Relaxed structures from a DFT study of SiH2CH3 adsorbed on Ni-terminated δ-Ni2Si(100) (axes b < a < c)

They can include metastable forms and reference structures, such as a clean host or a free molecule. Learned potentials proposed many of the starting structures, and made any amorphous part.

A slab (CH5Ni48Si25), relaxed in rev-vdW-DF2 with the first 32 atoms held:
79
Lattice="10.2355 0 0 -0.551 10.2207 0 0 0 22.5" pbc="T T F"
Ni 0.311 1.679 6
Ni 7.85 4.234 6
Ni 5.154 6.789 6
Ni 2.457 9.344 6
Ni 4.737 0.949 6.646
Ni 2.041 3.504 6.646
Ni 9.58 6.059 6.646
Ni 6.883 8.614 6.646
Si 9.008 0.055 6.872
Si 6.311 2.61 6.872
Si 3.615 5.165 6.872
Si 0.918 7.72 6.872
Si 2.542 1.332 7.232
Si -0.155 3.887 7.232
Si 7.384 6.443 7.232
Si 4.687 8.998 7.232
Ni 8.507 2.226 7.459
Ni 5.81 4.782 7.459
Ni 3.114 7.337 7.459
Ni 0.417 9.892 7.459
Ni 6.777 0.401 8.104
Ni 4.081 2.956 8.104
Ni 1.384 5.511 8.104
Ni 8.923 8.067 8.104
Ni 0.762 2.154 8.508
Ni 8.3 4.709 8.508
Ni 5.604 7.264 8.508
Ni 2.907 9.819 8.508
Ni 9.268 0.329 9.154
Ni 6.571 2.884 9.154
Ni 3.874 5.439 9.154
Ni 1.178 7.994 9.154
Si 4.996 1.222 9.333
Si 2.295 3.782 9.343
Si 9.84 6.334 9.348
Si 7.147 8.883 9.343
Si 8.738 2.465 9.78
Si 6.036 5.025 9.78
Si 3.341 7.57 9.786
Si 0.637 10.132 9.787
Ni 2.778 1.579 9.919
Ni 0.082 4.136 9.932
Ni 7.62 6.693 9.932
Ni 4.921 9.248 9.918
Ni 1.804 5.956 10.541
Ni 9.345 8.51 10.541
Ni 7.216 0.819 10.567
Ni 4.474 3.418 10.566
Ni 0.342 1.725 11.044
Ni 7.896 4.282 11.035
Ni 5.198 6.823 11.043
Ni 2.464 9.351 11.04
Ni 4.671 0.88 11.578
Ni 2.039 3.492 11.584
Ni 9.566 6.045 11.577
Ni 6.872 8.612 11.583
Si 6.283 2.58 11.94
Si 2.473 1.332 12.22
Ni 8.493 2.205 12.234
Ni 5.791 4.767 12.232
Ni 3.091 7.295 12.233
Si 4.691 8.928 12.218
Ni 0.377 9.867 12.234
Si -0.163 3.877 12.261
Si 3.547 5.088 12.301
Si 7.374 6.434 12.261
Si 0.858 7.657 12.289
Si 8.383 10.204 12.304
Ni 1.344 5.481 12.909
Ni 8.894 8.025 12.909
Ni 6.701 0.401 12.963
Ni 4.086 2.884 12.961
Si 4.807 1.026 14.022
H 6.406 0.891 14.483
H 4.589 2.612 14.485
H 3.382 9.177 15.104
C 3.859 0.035 15.304
H 2.798 0.321 15.313
H 4.285 0.234 16.299

A slab (CH5Ni48Si25), relaxed in rev-vdW-DF2 with the first 32 atoms held:
79
Lattice="10.2355 0 0 -0.551 10.2207 0 0 0 22.5" pbc="T T F"
Ni 0.311 1.679 6
Ni 7.85 4.234 6
Ni 5.154 6.789 6
Ni 2.457 9.344 6
Ni 4.737 0.949 6.646
Ni 2.041 3.504 6.646
Ni 9.58 6.059 6.646
Ni 6.883 8.614 6.646
Si 9.008 0.055 6.872
Si 6.311 2.61 6.872
Si 3.615 5.165 6.872
Si 0.918 7.72 6.872
Si 2.542 1.332 7.232
Si -0.155 3.887 7.232
Si 7.384 6.443 7.232
Si 4.687 8.998 7.232
Ni 8.507 2.226 7.459
Ni 5.81 4.782 7.459
Ni 3.114 7.337 7.459
Ni 0.417 9.892 7.459
Ni 6.777 0.401 8.104
Ni 4.081 2.956 8.104
Ni 1.384 5.511 8.104
Ni 8.923 8.067 8.104
Ni 0.762 2.154 8.508
Ni 8.3 4.709 8.508
Ni 5.604 7.264 8.508
Ni 2.907 9.819 8.508
Ni 9.268 0.329 9.154
Ni 6.571 2.884 9.154
Ni 3.874 5.439 9.154
Ni 1.178 7.994 9.154
Si 5.001 1.218 9.344
Si 2.3 3.777 9.333
Si 9.834 6.337 9.343
Si 7.143 8.889 9.348
Si 8.728 2.466 9.786
Si 6.041 5.021 9.779
Si 3.339 7.58 9.78
Si 0.645 10.125 9.787
Ni 2.775 1.581 9.92
Ni 0.082 4.134 9.918
Ni 7.621 6.691 9.932
Ni 4.923 9.248 9.932
Ni 7.199 0.845 10.541
Ni 9.343 8.512 10.541
Ni 4.521 3.374 10.566
Ni 1.777 5.973 10.567
Ni 0.318 1.686 11.04
Ni 7.882 4.28 11.043
Ni 5.199 6.838 11.035
Ni 2.501 9.377 11.044
Ni 4.725 0.946 11.585
Ni 1.976 3.434 11.577
Ni 9.578 6.048 11.583
Ni 6.869 8.6 11.577
Si 3.586 5.135 11.939
Si 2.544 1.264 12.221
Ni 8.467 2.201 12.232
Si 10.011 3.887 12.218
Ni 5.797 4.762 12.231
Ni 3.093 7.321 12.235
Ni 0.395 9.85 12.234
Si 6.239 2.538 12.3
Si 7.377 6.433 12.261
Si 0.85 7.642 12.305
Si 4.677 8.989 12.261
Si 8.397 10.212 12.289
Ni 6.748 0.36 12.909
Ni 8.883 8.036 12.909
Ni 4.01 2.958 12.96
Ni 1.388 5.434 12.964
Si 2.116 3.576 14.022
H 3.712 3.449 14.484
H 1.897 5.167 14.482
H 0.123 2.45 15.014
C 1.179 2.568 15.3
H 1.627 1.57 15.41
H 1.22 3.083 16.271

A slab (CH5Ni48Si25), relaxed in rev-vdW-DF2 with the first 32 atoms held:
79
Lattice="10.2355 0 0 -0.551 10.2207 0 0 0 22.5" pbc="T T F"
Ni 0.311 1.679 6
Ni 7.85 4.234 6
Ni 5.154 6.789 6
Ni 2.457 9.344 6
Ni 4.737 0.949 6.646
Ni 2.041 3.504 6.646
Ni 9.58 6.059 6.646
Ni 6.883 8.614 6.646
Si 9.008 0.055 6.872
Si 6.311 2.61 6.872
Si 3.615 5.165 6.872
Si 0.918 7.72 6.872
Si 2.542 1.332 7.232
Si -0.155 3.887 7.232
Si 7.384 6.443 7.232
Si 4.687 8.998 7.232
Ni 8.507 2.226 7.459
Ni 5.81 4.782 7.459
Ni 3.114 7.337 7.459
Ni 0.417 9.892 7.459
Ni 6.777 0.401 8.104
Ni 4.081 2.956 8.104
Ni 1.384 5.511 8.104
Ni 8.923 8.067 8.104
Ni 0.762 2.154 8.508
Ni 8.3 4.709 8.508
Ni 5.604 7.264 8.508
Ni 2.907 9.819 8.508
Ni 9.268 0.329 9.154
Ni 6.571 2.884 9.154
Ni 3.874 5.439 9.154
Ni 1.178 7.994 9.154
Si 2.287 3.764 9.242
Si 5.008 1.214 9.352
Si 9.83 6.344 9.352
Si 7.143 8.889 9.354
Si 8.729 2.466 9.796
Si 6.054 5.019 9.777
Si 3.337 7.593 9.777
Si 0.644 10.126 9.796
Ni 2.782 1.57 9.897
Ni 0.07 4.14 9.897
Ni 7.623 6.693 9.944
Ni 4.925 9.25 9.944
Ni 7.203 0.844 10.545
Ni 9.342 8.515 10.545
Ni 4.541 3.352 10.563
Ni 1.754 5.993 10.563
Ni 5.2 6.838 11.025
Ni 0.337 1.706 11.069
Ni 7.879 4.281 11.06
Ni 2.502 9.375 11.06
Ni 2.014 3.476 11.439
Ni 4.706 0.955 11.601
Ni 9.587 6.029 11.601
Ni 6.87 8.6 11.586
Si 3.601 5.151 11.779
Si 2.517 1.326 12.215
Ni 8.466 2.207 12.239
Si -0.16 3.862 12.214
Ni 0.4 9.851 12.239
Si 6.222 2.548 12.32
Ni 5.786 4.772 12.263
Si 7.379 6.431 12.271
Ni 3.105 7.312 12.265
Si 0.861 7.628 12.319
Si 4.676 8.992 12.271
Si 8.397 10.212 12.287
Ni 6.745 0.368 12.909
Ni 8.892 8.033 12.909
Ni 3.971 3.006 12.968
Ni 1.439 5.404 12.968
Si 3.288 4.822 14.165
H 3.502 3.186 14.495
H 1.642 4.944 14.495
H 5.204 5.572 15.538
C 4.114 5.695 15.601
H 3.873 6.768 15.577
H 3.763 5.273 16.555
